Relaxed surfaces of BiSbTe (Pnma)

Miller indices refer to the conventional cell with roughly a = 8.4 Å, b = 4.3 Å, c = 11.4 Å. A slab's termination, or an adsorbate's site, needn't be the most stable one. Unless it was free, the lattice is the bulk crystal's, which may come from another functional.

A (110) slab (12 Bi, 12 Sb and 12 Te atoms), relaxed in r2SCAN+rVV10 with the first 15 atoms held:
36
Lattice="9.4172 0 0 0 11.0876 0 0 0 25.7373" pbc="T T F"
Bi 6.852 8.609 10.901
Sb 7.111 5.628 11.033
Te 7.332 1.678 11.145
Te 3.895 7.222 11.792
Sb 4.116 0.084 11.904
Bi 4.376 3.066 12.036
Bi 1.177 8.022 12.803
Sb 1.436 11.003 12.935
Te 1.657 3.866 13.047
Te 7.638 9.41 13.693
Sb 7.859 5.46 13.805
Bi 8.118 2.478 13.937
Bi 4.919 8.609 14.704
Sb 5.179 5.628 14.836
Te 5.4 1.678 14.948
Te 9.288 1.932 7.286
Sb 7.98 4.453 7.387
Te 5.269 7.045 7.467
Sb 6.193 9.612 8.135
Bi 6.265 2.31 8.479
Bi 2.893 7.718 9.089
Sb 3.625 10.641 9.073
Te 3.612 3.749 9.25
Sb 0.143 5.274 9.657
Bi 0.9 2.43 10.073
Te 0.267 9.366 10.239
Sb 2.012 0.611 15.744
Te 2.111 7.402 15.988
Bi 2.386 3.603 16.061
Bi 8.434 8.513 16.408
Te 8.709 3.459 16.892
Sb 6.453 5.251 17.379
Te 5.723 9.108 17.496
Sb 9.257 11.084 17.496
Bi 5.072 2.672 17.657
Bi 2.52 9.653 17.792
